Relaxed structures: Fm-3m HoAs(100) on Pm-3m VIr3(100)

4 cells of HoAs(100) on 5 of VIr3(100), with [01-1] along [012]; the film is strained by +4.2% and +4.2% in the plane and −1.1% along its normal. The learned potential PET-MAD placed the film on the substrate, for up to three pairs of terminations. DFT then relaxed up to 6 Å on each side of the interface, with the rest of the substrate held and the rest of the film rigid, and the same atoms of each slab alone.

The interface (16 As, 16 Ho, 60 Ir and 20 V atoms), relaxed in r2SCAN+rVV10:
112
Lattice="3.7997 7.5993 0 -7.5993 3.7997 0 0 0 38.4" pbc="T T F"
Ir -1.899 1.896 7.096
Ir -5.699 5.696 7.096
Ir -1.899 5.696 7.096
Ir 1.901 5.696 7.096
Ir -1.899 9.495 7.096
V -7.593 3.798 7.205
V -3.793 3.798 7.205
V 0.007 3.798 7.205
V -3.793 7.598 7.205
V 0.007 7.598 7.205
Ir 0.001 1.897 8.969
Ir -5.699 3.798 8.969
Ir -1.899 3.798 8.969
Ir -3.799 5.696 8.969
Ir 0.001 5.696 8.969
Ir -5.699 7.598 8.969
Ir -1.899 7.598 8.969
Ir 1.9 7.598 8.969
Ir -3.799 9.496 8.969
Ir 0.001 9.496 8.969
Ir -1.902 1.898 10.891
Ir -5.701 5.697 10.891
Ir -1.902 5.697 10.891
Ir 1.898 5.697 10.891
Ir -1.902 9.497 10.891
V -7.596 3.798 10.974
V -3.796 3.798 10.974
V 0.003 3.798 10.974
V -3.796 7.597 10.974
V 0.003 7.597 10.974
Ir -3.8 1.9 12.803
Ir 0 1.9 12.803
Ir -5.7 3.8 12.803
Ir -1.9 3.8 12.803
Ir 1.9 3.8 12.803
Ir -3.8 5.7 12.803
Ir 0 5.7 12.803
Ir -1.9 7.599 12.803
Ir 1.9 7.599 12.803
Ir -3.8 9.499 12.803
V 0 0 14.703
Ir -1.9 1.9 14.703
V -3.8 3.8 14.703
V 0 3.8 14.703
Ir -5.699 5.699 14.703
Ir -1.9 5.7 14.703
Ir 1.9 5.7 14.703
V -3.8 7.599 14.703
V 0 7.599 14.703
Ir -1.9 9.499 14.703
Ir -3.792 1.907 16.549
Ir -0.007 5.692 16.549
Ir -1.908 7.607 16.549
Ir 1.907 7.592 16.549
Ir 0.003 1.911 16.578
Ir -5.711 3.803 16.578
Ir -1.9 3.8 16.607
Ir -3.802 5.688 16.578
Ir -5.688 7.596 16.578
Ir -3.8 9.499 16.607
Ir -1.933 1.813 18.49
Ir -5.7 5.7 18.529
Ir 1.812 5.732 18.49
Ir -1.867 5.787 18.49
Ir -1.813 9.467 18.49
V -7.576 3.844 18.567
V -3.843 3.822 18.567
V 0.045 3.777 18.567
V -3.822 7.555 18.567
V 0 7.599 18.69
Ir -1.9 3.8 20.116
Ir -3.8 9.499 20.116
Ir -3.771 1.937 20.371
Ir -0.003 1.88 20.356
Ir -5.679 3.797 20.356
Ir 1.88 3.803 20.356
Ir -3.797 5.72 20.356
Ir -0.029 5.663 20.371
Ir -1.937 7.628 20.371
Ir 1.937 7.571 20.371
As -0.946 0.955 22.579
As -4.755 2.853 22.579
As 0.956 4.745 22.578
As -2.853 6.643 22.578
Ho -5.7 5.699 22.691
Ho 0.001 7.599 22.651
Ho -1.9 3.798 22.752
Ho -3.799 9.498 22.752
Ho -0.952 0.955 25.494
Ho -4.755 2.847 25.494
Ho 0.956 4.751 25.494
As -5.699 5.699 25.515
Ho -2.847 6.643 25.494
As 0 7.599 25.498
As -1.899 3.799 25.558
As -3.799 9.499 25.558
As -0.951 0.949 28.334
As -4.751 2.849 28.334
As 0.949 4.749 28.334
As -2.851 6.649 28.334
Ho -1.896 3.799 28.364
Ho -5.696 5.699 28.364
Ho 0.003 7.599 28.364
Ho -3.796 9.499 28.364
Ho -0.953 0.95 31.127
Ho -4.752 2.85 31.127
Ho 0.947 4.75 31.127
Ho -2.852 6.65 31.127
As -1.899 3.799 31.266
As -5.699 5.699 31.266
As 0.001 7.598 31.266
As -3.799 9.498 31.266

The strained slab of Fm-3m HoAs(100) alone (16 As and 16 Ho atoms), relaxed in r2SCAN+rVV10:
32
Lattice="3.7997 7.5993 0 -7.5993 3.7997 0 0 0 22.4" pbc="T T F"
As -0.947 0.948 6.882
As -4.747 2.848 6.882
As 0.952 4.748 6.882
As -2.847 6.647 6.882
Ho -1.898 3.798 7.044
Ho -5.698 5.698 7.044
Ho 0.002 7.598 7.044
Ho -3.798 9.497 7.044
Ho -0.947 0.946 9.762
Ho -4.746 2.846 9.762
As -1.897 3.797 9.81
Ho 0.953 4.746 9.762
As -5.697 5.696 9.81
Ho -2.846 6.646 9.762
As 0.003 7.596 9.81
As -3.797 9.496 9.81
As -0.948 0.945 12.625
As -4.748 2.844 12.625
As 0.952 4.744 12.625
As -2.848 6.644 12.625
Ho -1.893 3.794 12.655
Ho -5.693 5.694 12.655
Ho 0.007 7.594 12.655
Ho -3.793 9.494 12.655
Ho -0.949 0.946 15.418
Ho -4.749 2.845 15.418
Ho 0.951 4.745 15.418
Ho -2.849 6.645 15.418
As -1.896 3.794 15.557
As -5.696 5.694 15.557
As 0.004 7.594 15.557
As -3.796 9.494 15.557

The interface (16 As, 16 Ho, 60 Ir and 20 V atoms), relaxed in r2SCAN+rVV10:
112
Lattice="3.7997 7.5993 0 -7.5993 3.7997 0 0 0 38.4" pbc="T T F"
Ir -3.798 1.901 7.108
Ir 0.002 1.901 7.108
Ir -5.693 3.799 7.108
Ir -1.894 3.799 7.108
Ir -3.798 5.701 7.108
Ir 0.002 5.701 7.108
Ir -5.693 7.599 7.108
Ir -1.894 7.599 7.108
Ir 1.906 7.599 7.108
Ir -3.798 9.5 7.108
V -7.594 3.8 8.826
V -3.795 3.8 8.826
V 0.005 3.8 8.826
V -3.795 7.6 8.826
V 0.005 7.6 8.826
Ir -1.901 1.899 8.891
Ir -5.701 5.699 8.891
Ir -1.901 5.699 8.891
Ir 1.898 5.699 8.891
Ir -1.901 9.498 8.891
Ir -3.8 1.899 10.815
Ir 0 1.9 10.815
Ir -5.7 3.8 10.815
Ir -1.9 3.8 10.815
Ir 1.899 3.8 10.815
Ir -3.8 5.699 10.815
Ir 0 5.699 10.815
Ir -1.9 7.6 10.815
Ir 1.899 7.6 10.815
Ir -3.799 9.499 10.815
V 0 0 12.691
Ir -1.9 1.9 12.691
V -3.8 3.8 12.691
V 0 3.8 12.691
Ir -5.699 5.699 12.691
Ir -1.9 5.7 12.691
Ir 1.9 5.7 12.691
V -3.8 7.599 12.691
V 0 7.599 12.691
Ir -1.9 9.499 12.691
Ir -3.8 1.9 14.591
Ir 0 1.9 14.591
Ir -5.7 3.8 14.591
Ir -1.9 3.8 14.591
Ir 1.9 3.8 14.591
Ir -3.8 5.7 14.591
Ir 0 5.7 14.591
Ir -1.9 7.599 14.591
Ir 1.9 7.599 14.591
Ir -3.8 9.499 14.591
V -7.594 3.802 16.432
V -3.803 3.797 16.432
V -0.002 3.803 16.432
V -3.799 7.599 16.443
V 0.004 7.595 16.432
Ir -1.901 1.9 16.492
Ir -5.694 5.695 16.49
Ir -1.896 5.706 16.49
Ir 1.894 5.693 16.49
Ir -1.907 9.504 16.49
Ir 0.037 1.908 18.386
Ir -1.909 3.837 18.386
Ir 1.86 3.822 18.434
Ir -3.822 5.66 18.434
Ir -1.861 7.577 18.434
Ir 1.908 7.562 18.386
Ir -3.777 9.538 18.435
Ir -0.037 9.49 18.386
Ir -5.7 3.799 18.482
Ir 0 5.699 18.482
V -3.8 7.599 19.945
Ir -1.9 1.899 20.103
V -0.028 3.711 20.251
V -3.711 3.771 20.251
V 3.711 7.627 20.251
V 0.028 7.687 20.251
Ir -5.718 5.713 20.366
Ir -1.914 5.681 20.366
Ir 1.913 5.718 20.366
Ir -1.881 9.486 20.366
As 0.939 2.851 22.517
As -2.852 4.737 22.517
As 2.853 6.658 22.517
As -0.939 8.545 22.517
Ho -1.9 1.898 22.725
Ho -5.699 3.798 22.677
Ho 0 5.698 22.677
Ho -3.799 7.597 22.698
Ho 0.95 2.831 25.446
Ho -2.833 4.747 25.446
Ho 2.834 6.647 25.446
Ho -0.949 8.563 25.446
As -1.9 1.898 25.523
As -5.699 3.797 25.48
As 0 5.697 25.48
As -3.799 7.597 25.468
Ho -1.897 1.897 28.319
As 0.949 2.847 28.288
Ho -5.696 3.797 28.319
As -2.851 4.747 28.288
Ho 0.003 5.697 28.319
As 2.848 6.647 28.288
Ho -3.796 7.597 28.319
As -0.951 8.547 28.288
Ho 0.947 2.848 31.081
Ho -2.853 4.748 31.081
Ho 2.847 6.648 31.081
Ho -0.953 8.548 31.081
As -1.9 1.897 31.22
As -5.699 3.797 31.22
As 0 5.697 31.22
As -3.799 7.596 31.22
